Relaxed point defects in SiZnP2 (Pca21)

Each is one defect in a periodic cell, named by the atoms that it adds and removes. Nearby atoms may have rearranged, and its site needn't be the most stable one. Unless it was free, the lattice is the bulk crystal's, which may come from another functional.

Zn in place of one Si atom (P64Si31Zn33, charge -1, atomic moments summing to 0.6 μB), relaxed in r2SCAN:
128
Lattice="6.4626 -7.6001 0 -6.4626 -7.6001 0 0 0 -24.6524" pbc="T T T"
Zn -2.79 -4.749 -24.643
Zn 3.672 -4.748 -24.641
Zn 0.436 -2.848 -24.645
P 0.382 -14.186 -22.399
P -2.852 -8.615 -22.395
P 3.612 -8.616 -22.393
P 0.384 -6.585 -22.4
P 0.502 -10.517 -22.297
P -2.729 -4.691 -22.284
P 3.725 -4.688 -22.28
P 0.493 -2.911 -22.285
Si -0.608 -12.347 -21.565
Si -3.847 -10.454 -21.557
Si 2.624 -10.461 -21.558
Zn -0.622 -8.562 -21.588
Zn -3.857 -6.647 -21.559
Zn 2.605 -6.649 -21.561
Si -0.603 -4.751 -21.551
Zn -0.626 -0.95 -21.566
P -0.58 -12.406 -19.32
P -3.812 -10.382 -19.309
P 2.678 -10.395 -19.314
P -0.496 -8.515 -19.252
P -0.583 -4.822 -19.311
P -3.73 -6.709 -19.211
P 2.713 -6.714 -19.209
P -0.501 -0.866 -19.225
Zn 1.627 -12.344 -18.473
Zn -1.603 -10.451 -18.483
Si 1.628 -8.572 -18.498
Si -4.833 -8.537 -18.487
Si -1.582 -6.692 -18.487
Si 4.852 -6.643 -18.497
Zn 1.622 -4.746 -18.484
Zn -1.567 -2.831 -18.473
P -1.582 -6.648 -16.285
P 1.623 -12.301 -16.154
P -4.809 -8.589 -16.23
P 1.63 -8.623 -16.239
P 4.845 -6.581 -16.239
P -1.508 -2.856 -16.165
P -1.556 -10.515 -16.133
P 1.678 -4.672 -16.134
Zn 0.61 -14.241 -15.393
Si 0.596 -10.479 -15.43
Zn 3.87 -8.558 -15.419
Zn -2.59 -8.539 -15.42
Zn 0.61 -6.657 -15.43
Zn -2.583 -4.76 -15.402
Si 3.823 -4.748 -15.428
Si 0.576 -2.808 -15.436
P 0.594 -10.393 -13.164
P 3.831 -4.805 -13.169
P 0.587 -2.792 -13.168
P 3.917 -8.501 -13.053
P 0.686 -6.704 -13.062
P -2.661 -4.808 -13.095
P 0.699 -14.311 -13.031
P -2.549 -8.488 -13.05
Zn -0.434 -12.353 -12.333
Zn 2.795 -10.47 -12.309
Zn -3.674 -10.447 -12.344
Si -0.404 -8.552 -12.347
Si 2.833 -6.652 -12.35
Si -3.61 -6.625 -12.299
Zn -0.467 -4.748 -12.323
Si -0.399 -0.951 -12.334
P -0.386 -8.617 -10.067
P 2.848 -6.59 -10.07
P -0.386 -1.019 -10.058
P -0.492 -12.291 -9.953
P -3.725 -10.515 -9.96
P -3.623 -6.601 -10.03
P 2.73 -10.509 -9.938
P -0.487 -4.691 -9.945
Zn 0.626 -14.251 -9.232
Si 0.608 -10.45 -9.232
Zn -2.605 -8.559 -9.233
Zn 3.855 -8.554 -9.239
Zn 0.628 -6.652 -9.24
Si -2.62 -4.751 -9.234
Si 3.843 -4.748 -9.245
Si 0.611 -2.855 -9.234
P 0.582 -10.392 -6.976
P -2.642 -4.814 -6.977
P 3.82 -4.816 -6.987
P 0.589 -2.787 -6.979
P 0.518 -14.314 -6.871
P -2.708 -8.491 -6.87
P 3.753 -8.486 -6.877
P 0.523 -6.715 -6.874
Zn 1.612 -12.349 -6.159
Zn -1.622 -10.455 -6.156
Si -4.843 -8.553 -6.161
Si 1.618 -8.557 -6.163
Si -1.614 -6.646 -6.159
Si 4.846 -6.646 -6.157
Zn 1.612 -4.747 -6.163
Zn -1.62 -2.852 -6.161
P -4.863 -8.617 -3.902
P 1.601 -8.617 -3.905
P -1.628 -6.586 -3.901
P 4.828 -6.584 -3.9
P 1.532 -12.287 -3.803
P -1.7 -10.514 -3.804
P 1.532 -4.687 -3.807
P -1.698 -2.911 -3.806
Si -0.598 -12.348 -3.088
Si -3.831 -10.45 -3.086
Si 2.634 -10.449 -3.088
Zn -0.615 -8.55 -3.076
Zn -3.844 -6.651 -3.077
Zn 2.614 -6.65 -3.076
Si -0.597 -4.746 -3.088
Zn -0.616 -0.947 -3.075
P -0.597 -12.407 -0.836
P -3.832 -10.399 -0.833
P 2.633 -10.398 -0.835
P -0.596 -4.806 -0.836
P -0.702 -8.495 -0.725
P -3.925 -6.701 -0.726
P 2.538 -6.7 -0.724
P -0.701 -0.893 -0.723
Si 0.394 -14.251 -0.009
Zn 0.438 -10.45 0
Si -2.843 -8.547 -0.007
Si 3.621 -8.546 -0.005
Si 0.394 -6.652 -0.009

Si in place of one Zn atom (P64Si33Zn31, charge +2), relaxed in r2SCAN:
128
Lattice="6.4626 -7.6001 0 -6.4626 -7.6001 0 0 0 -24.6524" pbc="T T T"
Zn 3.674 -4.751 -24.647
P 0.383 -14.191 -22.405
P -2.845 -8.61 -22.392
P 3.613 -8.626 -22.375
P 0.392 -6.58 -22.402
P 0.496 -10.499 -22.309
P -2.723 -4.698 -22.307
P 0.501 -2.907 -22.295
P 3.745 -4.687 -22.24
Si -0.569 -12.34 -21.604
Si 2.613 -10.489 -21.613
Si -3.842 -10.444 -21.57
Zn -0.625 -8.541 -21.6
Zn 2.605 -6.653 -21.584
Zn -3.863 -6.636 -21.625
Si -0.596 -4.745 -21.584
Zn -0.625 -0.958 -21.589
P -0.542 -12.411 -19.286
P -3.802 -10.359 -19.314
P 2.611 -10.433 -19.296
P -0.58 -4.793 -19.325
P -0.537 -8.465 -19.23
P -3.788 -6.657 -19.208
P 2.726 -6.723 -19.216
P -0.536 -0.895 -19.218
Si 1.606 -12.346 -18.485
Zn -1.603 -10.419 -18.467
Si -4.887 -8.569 -18.452
Si -1.593 -6.606 -18.472
Zn 1.623 -4.738 -18.476
Zn -1.598 -2.868 -18.466
Si 1.579 -8.53 -18.446
Si 4.845 -6.686 -18.437
P 1.682 -12.303 -16.193
P -4.832 -8.623 -16.216
P 1.63 -8.612 -16.214
P -1.598 -6.592 -16.233
P 4.847 -6.586 -16.204
P -1.55 -10.519 -16.137
P 1.694 -4.689 -16.135
P -1.534 -2.909 -16.133
Zn 0.586 -14.292 -15.388
Si 0.561 -10.425 -15.416
Zn -2.617 -8.553 -15.389
Zn 3.845 -8.559 -15.372
Zn 0.62 -6.642 -15.382
Si -2.599 -4.758 -15.42
Si 3.813 -4.749 -15.384
Si 0.596 -2.863 -15.39
P 0.602 -10.411 -13.17
P -2.653 -4.803 -13.178
P 0.596 -2.796 -13.152
P 0.702 -14.305 -13.052
P -2.536 -8.501 -13.056
P 3.83 -4.803 -13.145
P 3.921 -8.495 -13.042
P 0.695 -6.712 -13.049
Zn -0.437 -12.357 -12.308
Zn -3.67 -10.451 -12.309
Zn 2.793 -10.446 -12.311
Si -0.394 -8.557 -12.328
Si -3.621 -6.661 -12.324
Si 2.834 -6.652 -12.313
Zn -0.44 -4.753 -12.316
Si -0.398 -0.95 -12.322
P -0.38 -8.621 -10.065
P -3.613 -6.588 -10.064
P 2.85 -6.587 -10.054
P -0.381 -1.013 -10.061
P -0.486 -12.292 -9.956
P -3.719 -10.514 -9.956
P 2.742 -10.515 -9.958
P -0.492 -4.692 -9.959
Zn 0.628 -14.248 -9.227
Si 0.617 -10.455 -9.229
Zn -2.606 -8.555 -9.232
Zn 3.856 -8.554 -9.231
Zn 0.627 -6.649 -9.23
Si -2.614 -4.747 -9.233
Si 3.851 -4.746 -9.228
Si 0.617 -2.853 -9.233
P 0.589 -10.39 -6.979
P -2.643 -4.814 -6.984
P 3.822 -4.814 -6.979
P 0.587 -2.794 -6.982
P 0.527 -14.314 -6.874
P -2.706 -8.489 -6.879
P 3.757 -8.488 -6.878
P 0.524 -6.712 -6.877
Zn 1.613 -12.348 -6.164
Zn -1.62 -10.452 -6.162
Si -4.84 -8.558 -6.168
Si 1.623 -8.552 -6.167
Si -1.612 -6.646 -6.166
Si 4.852 -6.647 -6.164
Zn 1.614 -4.749 -6.161
Zn -1.621 -2.852 -6.166
P -4.862 -8.622 -3.906
P 1.603 -8.613 -3.906
P -1.629 -6.586 -3.907
P 4.834 -6.587 -3.904
P 1.531 -12.287 -3.809
P -1.696 -10.512 -3.807
P 1.537 -4.691 -3.803
P -1.696 -2.912 -3.812
Si -0.598 -12.347 -3.102
Si -3.826 -10.453 -3.096
Si 2.634 -10.449 -3.107
Zn -0.614 -8.549 -3.1
Zn -3.846 -6.651 -3.109
Zn 2.624 -6.651 -3.084
Si -0.595 -4.747 -3.105
Zn -0.615 -0.951 -3.096
P -0.604 -12.408 -0.838
P -3.827 -10.4 -0.828
P 2.632 -10.4 -0.843
P -0.591 -4.806 -0.843
P -0.701 -8.49 -0.732
P -3.929 -6.702 -0.74
P 2.544 -6.702 -0.714
P -0.704 -0.898 -0.726
Zn 0.435 -10.446 -0.051
Si 0.392 -14.254 -0.039
Si 3.62 -8.556 -0.018
Si -2.842 -8.54 -0.029
Si 0.396 -6.651 -0.029
Zn -2.79 -4.753 -0.046
Zn 0.438 -2.847 -0.027

Si in place of one Zn atom (P64Si33Zn31, charge +1, atomic moments summing to 0.3 μB), loosely relaxed in r2SCAN:
128
Lattice="6.4626 -7.6001 0 -6.4626 -7.6001 0 0 0 -24.6524" pbc="T T T"
Zn 3.674 -4.753 -24.637
P 0.386 -14.194 -22.392
P -2.837 -8.619 -22.39
P 3.619 -8.622 -22.37
P 0.395 -6.587 -22.39
P 0.502 -10.51 -22.279
P -2.723 -4.7 -22.298
P 0.501 -2.908 -22.287
P 3.749 -4.693 -22.236
Si -0.569 -12.351 -21.561
Si -3.843 -10.453 -21.562
Si 2.625 -10.484 -21.589
Zn -0.624 -8.547 -21.572
Zn 2.608 -6.654 -21.556
Zn -3.853 -6.645 -21.615
Si -0.594 -4.748 -21.57
Zn -0.625 -0.958 -21.566
P -0.521 -12.432 -19.254
P -3.823 -10.368 -19.311
P 2.655 -10.401 -19.282
P -0.565 -4.802 -19.319
P -0.581 -8.485 -19.212
P -3.762 -6.666 -19.215
P 2.724 -6.747 -19.197
P -0.535 -0.892 -19.204
Si 1.642 -12.312 -18.521
Zn -1.623 -10.445 -18.473
Si -4.878 -8.553 -18.466
Si 1.555 -8.546 -18.468
Si 4.827 -6.68 -18.458
Si -1.609 -6.613 -18.482
Zn 1.631 -4.754 -18.483
Zn -1.576 -2.865 -18.472
P 1.681 -12.296 -16.228
P -4.83 -8.618 -16.226
P 1.622 -8.617 -16.232
P -1.597 -6.591 -16.239
P 4.848 -6.591 -16.217
P -1.554 -10.519 -16.14
P 1.694 -4.689 -16.138
P -1.531 -2.909 -16.138
Zn 0.589 -14.281 -15.412
Si 0.562 -10.429 -15.435
Zn 3.838 -8.558 -15.398
Zn -2.618 -8.55 -15.4
Zn 0.619 -6.645 -15.395
Si -2.609 -4.758 -15.449
Si 3.816 -4.754 -15.402
Si 0.596 -2.857 -15.406
P 0.602 -10.406 -13.176
P -2.66 -4.796 -13.196
P 3.828 -4.799 -13.155
P 0.597 -2.789 -13.159
P 0.697 -14.296 -13.064
P -2.539 -8.494 -13.057
P 3.915 -8.49 -13.054
P 0.689 -6.706 -13.054
Zn -0.439 -12.35 -12.315
Zn -3.669 -10.447 -12.315
Zn 2.793 -10.444 -12.316
Si -0.395 -8.555 -12.339
Si -3.626 -6.651 -12.338
Si 2.83 -6.647 -12.327
Zn -0.45 -4.746 -12.334
Si -0.402 -0.944 -12.339
P -0.384 -8.616 -10.072
P -3.616 -6.585 -10.071
P 2.845 -6.585 -10.062
P -0.383 -1.011 -10.072
P -0.489 -12.286 -9.956
P -3.721 -10.51 -9.955
P 2.741 -10.51 -9.957
P -0.495 -4.688 -9.967
Zn 0.626 -14.246 -9.234
Si 0.614 -10.449 -9.234
Zn -2.606 -8.55 -9.236
Zn 3.857 -8.549 -9.235
Zn 0.624 -6.646 -9.237
Si -2.616 -4.746 -9.239
Si 3.847 -4.745 -9.234
Si 0.613 -2.851 -9.24
P 0.587 -10.389 -6.981
P -2.644 -4.813 -6.986
P 3.821 -4.813 -6.982
P 0.586 -2.791 -6.986
P 0.527 -14.314 -6.877
P -2.708 -8.488 -6.88
P 3.755 -8.486 -6.878
P 0.524 -6.711 -6.88
Zn 1.611 -12.347 -6.163
Zn -1.62 -10.451 -6.16
Si -4.842 -8.557 -6.165
Si 1.621 -8.552 -6.166
Si -1.612 -6.645 -6.167
Si 4.852 -6.645 -6.164
Zn 1.612 -4.747 -6.162
Zn -1.621 -2.851 -6.164
P -4.861 -8.622 -3.903
P 1.604 -8.615 -3.905
P -1.63 -6.588 -3.908
P 4.834 -6.588 -3.904
P 1.533 -12.287 -3.808
P -1.694 -10.512 -3.805
P 1.536 -4.691 -3.805
P -1.695 -2.913 -3.81
Si -0.596 -12.349 -3.096
Si -3.824 -10.454 -3.09
Si 2.636 -10.45 -3.098
Zn -0.612 -8.548 -3.084
Zn -3.845 -6.652 -3.094
Zn 2.623 -6.651 -3.077
Si -0.595 -4.75 -3.1
Zn -0.614 -0.95 -3.083
P -0.6 -12.409 -0.833
P -3.829 -10.4 -0.827
P 2.629 -10.401 -0.838
P -0.592 -4.808 -0.84
P -0.695 -8.495 -0.721
P -3.928 -6.706 -0.731
P 2.542 -6.707 -0.712
P -0.699 -0.898 -0.719
Si 0.394 -14.252 -0.02
Zn 0.437 -10.452 -0.014
Si 3.623 -8.558 -0.006
Si -2.837 -8.544 -0.017
Si 0.396 -6.651 -0.012
Zn -2.79 -4.753 -0.029
Zn 0.438 -2.85 -0.009
